Relaxed structures: P63/mmc Pt2B(0001) on Fm-3m CaS(100)

15 cells of Pt2B(0001) on 7 of CaS(100), with [1-210] along [01-3]; the film is strained by +2.9% and −1.0% in the plane and −0.7% along its normal. The learned potential PET-MAD placed the film on the substrate, for up to three pairs of terminations. DFT then relaxed up to 6 Å on each side of the interface, with the rest of the substrate held and the rest of the film rigid, and the same atoms of each slab alone.

The interface (45 B, 49 Ca, 90 Pt and 49 S atoms), relaxed in r2SCAN+rVV10:
233
Lattice="4.0193 8.0386 0 -12.0579 4.0193 0 0 0 46.08" pbc="T T F"
S -6.026 2.008 6.728
S -2.006 2.008 6.728
S -10.045 6.027 6.728
S -6.026 6.027 6.728
S -2.007 6.027 6.728
S 2.013 6.027 6.728
S -6.026 10.046 6.728
Ca -8.035 4.017 6.809
Ca -4.016 4.017 6.809
Ca 0.003 4.017 6.809
Ca -8.035 8.036 6.809
Ca -4.016 8.036 6.809
Ca 0.003 8.036 6.809
Ca -8.035 12.055 6.809
S 0 -0.001 9.602
Ca -6.027 2.009 9.568
Ca -2.007 2.009 9.568
S -8.038 4.019 9.602
S -4.019 4.019 9.602
S 0.001 4.019 9.602
Ca -10.046 6.028 9.568
Ca -6.027 6.028 9.568
Ca -2.007 6.028 9.568
Ca 2.012 6.028 9.568
S -8.038 8.038 9.602
S -4.019 8.038 9.602
S 0.001 8.038 9.602
Ca -6.027 10.047 9.568
Ca 0 0 12.425
S -6.029 2.01 12.425
S -2.01 2.01 12.425
Ca -8.039 4.019 12.425
Ca -4.019 4.019 12.425
Ca 0 4.019 12.425
S -10.048 6.029 12.425
S -6.029 6.029 12.425
S -2.01 6.029 12.425
S 2.01 6.029 12.425
Ca -8.039 8.039 12.425
Ca -4.019 8.039 12.425
Ca 0 8.039 12.425
S -6.029 10.048 12.425
S 0 0 15.267
Ca -6.029 2.01 15.267
Ca -2.01 2.01 15.267
S -8.039 4.019 15.267
S -4.019 4.019 15.267
S 0 4.019 15.267
Ca -10.048 6.029 15.267
Ca -6.029 6.029 15.267
Ca -2.01 6.029 15.267
Ca 2.01 6.029 15.267
S -8.039 8.039 15.267
S -4.019 8.039 15.267
S 0 8.039 15.267
Ca -6.029 10.048 15.267
Ca 0 0 18.109
S -6.029 2.01 18.109
S -2.01 2.01 18.109
Ca -8.039 4.019 18.109
Ca -4.019 4.019 18.109
Ca 0 4.019 18.109
S -10.048 6.029 18.109
S -6.029 6.029 18.109
S -2.01 6.029 18.109
S 2.01 6.029 18.109
Ca -8.039 8.039 18.109
Ca -4.019 8.039 18.109
Ca 0 8.039 18.109
S -6.029 10.048 18.109
Ca -6.028 2.044 20.949
S -3.996 4.012 20.926
S -0.012 3.998 20.927
S -8.026 4.057 20.924
Ca -2.008 6.031 20.927
S -4.005 8.062 20.925
S -0.021 8.05 20.919
S -8.044 12.024 20.932
Ca -2.005 1.976 20.951
Ca -10.064 6.019 20.963
Ca -5.998 6.045 20.958
Ca 1.981 6.019 20.954
S -8.037 8.041 20.997
Ca -6.009 10.063 20.962
Ca -3.969 4.018 23.735
Ca -0.026 3.989 23.743
Ca -8.002 4.105 23.731
S -2.009 6.037 23.73
Ca -0.044 8.048 23.727
Ca -3.991 8.08 23.739
Ca -8.061 11.972 23.749
S -1.997 1.887 23.826
S -6.032 2.127 23.829
S -10.133 5.962 23.833
S -5.907 6.05 23.831
S 1.883 6.025 23.811
Ca -8.035 8.055 23.843
S -5.923 10.124 23.832
Pt -1.733 1.105 26.173
Pt -6.251 2.933 26.191
Pt -10.717 5.354 26.181
Pt -5.078 5.763 26.178
Pt -1.981 6.038 26.152
Pt 1.105 6.309 26.181
Pt -5.293 10.741 26.192
Pt -7.899 5.404 26.413
Pt -3.326 3.414 26.488
Pt -0.332 3.67 26.542
Pt -9.445 7.933 26.469
Pt -6.595 8.134 26.48
Pt -3.641 8.351 26.547
Pt -0.636 8.653 26.49
Pt -8.133 10.629 26.455
B -0.157 0.332 27.54
B -6.377 4.681 27.644
B -3.461 5.138 27.584
B -0.417 5.431 27.595
B 0.941 8 27.647
B -3.693 10.134 27.626
B -9.278 4.452 27.654
B -4.66 2.365 27.776
B -1.768 2.734 27.846
B 2.59 5.587 27.797
B -7.951 7.16 27.81
B -2.027 7.765 27.843
B -6.682 9.819 27.795
B 1.168 2.981 27.871
B -4.994 7.49 27.885
Pt -1.7 0.931 28.928
Pt -10.837 5.2 28.931
Pt -5.007 5.695 28.95
Pt -2.025 5.981 28.904
Pt -6.301 3.022 28.96
Pt 0.957 6.298 28.954
Pt -5.226 10.811 28.957
Pt -3.331 3.351 29.212
Pt -0.393 3.643 29.249
Pt -7.905 5.476 29.163
Pt -9.497 7.914 29.199
Pt -6.538 8.157 29.208
Pt -3.554 8.465 29.241
Pt -0.606 8.733 29.206
Pt -8.149 10.587 29.207
Pt -0.087 0.272 31.467
Pt -4.642 2.416 31.467
Pt -1.695 2.684 31.467
Pt 1.253 2.952 31.467
Pt -9.197 4.56 31.467
Pt -6.25 4.828 31.467
Pt -3.303 5.096 31.467
Pt -0.355 5.364 31.467
Pt 2.593 5.631 31.467
Pt -7.858 7.239 31.467
Pt -4.91 7.507 31.467
Pt -1.963 7.775 31.467
Pt 0.985 8.043 31.467
Pt -6.518 9.919 31.467
Pt -3.57 10.187 31.467
B -1.638 0.979 32.841
B -6.193 3.123 32.841
B -3.246 3.391 32.841
B -0.298 3.659 32.841
B -10.748 5.267 32.841
B -7.801 5.535 32.841
B -4.853 5.803 32.841
B -1.906 6.071 32.841
B 1.042 6.338 32.841
B -9.409 7.946 32.841
B -6.461 8.214 32.841
B -3.514 8.482 32.841
B -0.566 8.75 32.841
B -8.069 10.626 32.841
B -5.121 10.894 32.841
Pt -0.087 0.273 34.214
Pt -4.642 2.416 34.214
Pt -1.695 2.684 34.214
Pt 1.253 2.952 34.214
Pt -9.197 4.56 34.214
Pt -6.25 4.828 34.214
Pt -3.302 5.096 34.214
Pt -0.355 5.364 34.214
Pt 2.593 5.632 34.214
Pt -7.858 7.239 34.214
Pt -4.91 7.507 34.214
Pt -1.963 7.775 34.214
Pt 0.985 8.043 34.214
Pt -6.518 9.919 34.214
Pt -3.57 10.187 34.214
Pt -1.651 0.978 36.566
Pt -6.206 3.122 36.566
Pt -3.259 3.389 36.566
Pt -0.311 3.657 36.566
Pt -10.762 5.265 36.566
Pt -7.814 5.533 36.566
Pt -4.867 5.801 36.566
Pt -1.919 6.069 36.566
Pt 1.028 6.337 36.566
Pt -9.422 7.945 36.566
Pt -6.474 8.213 36.566
Pt -3.527 8.481 36.566
Pt -0.579 8.748 36.566
Pt -8.082 10.624 36.566
Pt -5.135 10.892 36.566
B -0.103 0.265 38.005
B -4.659 2.409 38.005
B -1.711 2.677 38.005
B 1.236 2.945 38.005
B -9.214 4.552 38.005
B -6.266 4.82 38.005
B -3.319 5.088 38.005
B -0.371 5.356 38.005
B 2.576 5.624 38.005
B -7.874 7.232 38.005
B -4.926 7.5 38.005
B -1.979 7.768 38.005
B 0.968 8.036 38.005
B -6.534 9.911 38.005
B -3.587 10.179 38.005
Pt -1.661 0.968 39.323
Pt -6.216 3.112 39.323
Pt -3.268 3.379 39.323
Pt -0.321 3.647 39.323
Pt -10.771 5.255 39.323
Pt -7.823 5.523 39.323
Pt -4.876 5.791 39.323
Pt -1.928 6.059 39.323
Pt 1.019 6.327 39.323
Pt -9.431 7.935 39.323
Pt -6.484 8.203 39.323
Pt -3.536 8.47 39.323
Pt -0.589 8.739 39.323
Pt -8.091 10.614 39.323
Pt -5.144 10.882 39.323

The strained slab of P63/mmc Pt2B(0001) alone (45 B and 90 Pt atoms), relaxed in r2SCAN+rVV10:
135
Lattice="4.0193 8.0386 0 -12.0579 4.0193 0 0 0 26.88" pbc="T T F"
Pt -1.698 0.955 6.935
Pt -6.256 3.098 6.935
Pt -3.308 3.366 6.935
Pt -0.36 3.634 6.935
Pt -10.81 5.241 6.935
Pt -7.864 5.509 6.935
Pt -4.915 5.778 6.935
Pt -1.965 6.045 6.935
Pt 0.983 6.315 6.935
Pt -9.47 7.921 6.935
Pt -6.523 8.188 6.935
Pt -3.575 8.457 6.935
Pt -0.627 8.725 6.935
Pt -8.129 10.6 6.935
Pt -5.183 10.868 6.935
B -0.134 0.249 8.272
B -4.689 2.393 8.273
B -1.742 2.661 8.273
B 1.206 2.929 8.273
B -9.244 4.537 8.274
B -6.296 4.805 8.272
B -3.349 5.073 8.272
B -0.4 5.34 8.273
B 2.546 5.608 8.274
B -7.904 7.216 8.273
B -4.957 7.484 8.273
B -2.009 7.752 8.273
B 0.938 8.02 8.274
B -6.564 9.895 8.273
B -3.617 10.164 8.273
Pt -1.685 0.959 9.719
Pt -6.238 3.106 9.719
Pt -3.29 3.372 9.719
Pt -0.344 3.639 9.719
Pt -10.794 5.248 9.72
Pt -7.845 5.517 9.72
Pt -4.898 5.784 9.72
Pt -1.952 6.052 9.719
Pt 0.994 6.318 9.719
Pt -9.453 7.927 9.72
Pt -6.506 8.197 9.719
Pt -3.559 8.465 9.719
Pt -0.613 8.732 9.72
Pt -8.116 10.607 9.719
Pt -5.167 10.877 9.719
Pt -0.107 0.252 12.068
Pt -4.663 2.396 12.068
Pt -1.715 2.663 12.068
Pt 1.232 2.931 12.068
Pt -9.218 4.539 12.068
Pt -6.27 4.807 12.068
Pt -3.323 5.075 12.068
Pt -0.375 5.343 12.068
Pt 2.572 5.611 12.068
Pt -7.878 7.219 12.068
Pt -4.931 7.487 12.068
Pt -1.983 7.755 12.068
Pt 0.964 8.023 12.068
Pt -6.538 9.898 12.068
Pt -3.591 10.166 12.068
B -1.658 0.959 13.442
B -6.213 3.103 13.442
B -3.266 3.37 13.442
B -0.319 3.638 13.442
B -10.769 5.246 13.442
B -7.821 5.514 13.442
B -4.874 5.782 13.442
B -1.926 6.05 13.442
B 1.021 6.318 13.442
B -9.429 7.926 13.442
B -6.481 8.194 13.442
B -3.534 8.462 13.442
B -0.587 8.73 13.442
B -8.089 10.605 13.442
B -5.142 10.873 13.442
Pt -0.107 0.252 14.815
Pt -4.663 2.396 14.815
Pt -1.715 2.664 14.815
Pt 1.232 2.932 14.815
Pt -9.218 4.539 14.815
Pt -6.27 4.807 14.815
Pt -3.323 5.075 14.815
Pt -0.375 5.343 14.815
Pt 2.572 5.611 14.815
Pt -7.878 7.219 14.815
Pt -4.93 7.487 14.815
Pt -1.983 7.755 14.815
Pt 0.964 8.023 14.815
Pt -6.538 9.898 14.815
Pt -3.591 10.166 14.815
Pt -1.672 0.957 17.166
Pt -6.227 3.101 17.166
Pt -3.279 3.369 17.166
Pt -0.332 3.637 17.166
Pt -10.782 5.245 17.166
Pt -7.835 5.513 17.166
Pt -4.887 5.781 17.166
Pt -1.94 6.048 17.166
Pt 1.008 6.316 17.166
Pt -9.442 7.924 17.166
Pt -6.495 8.192 17.166
Pt -3.547 8.46 17.166
Pt -0.6 8.728 17.166
Pt -8.102 10.604 17.166
Pt -5.155 10.872 17.166
B -0.124 0.244 18.606
B -4.679 2.388 18.606
B -1.732 2.656 18.606
B 1.216 2.924 18.606
B -9.234 4.532 18.606
B -6.287 4.8 18.606
B -3.339 5.068 18.606
B -0.392 5.336 18.606
B 2.556 5.604 18.606
B -7.894 7.211 18.606
B -4.947 7.479 18.606
B -1.999 7.747 18.606
B 0.948 8.015 18.606
B -6.555 9.891 18.606
B -3.607 10.159 18.606
Pt -1.681 0.947 19.924
Pt -6.236 3.091 19.924
Pt -3.289 3.359 19.924
Pt -0.341 3.627 19.924
Pt -10.791 5.235 19.924
Pt -7.844 5.503 19.924
Pt -4.896 5.771 19.924
Pt -1.949 6.038 19.924
Pt 0.999 6.306 19.924
Pt -9.451 7.914 19.924
Pt -6.504 8.182 19.924
Pt -3.557 8.45 19.924
Pt -0.609 8.718 19.924
Pt -8.112 10.594 19.924
Pt -5.164 10.862 19.924
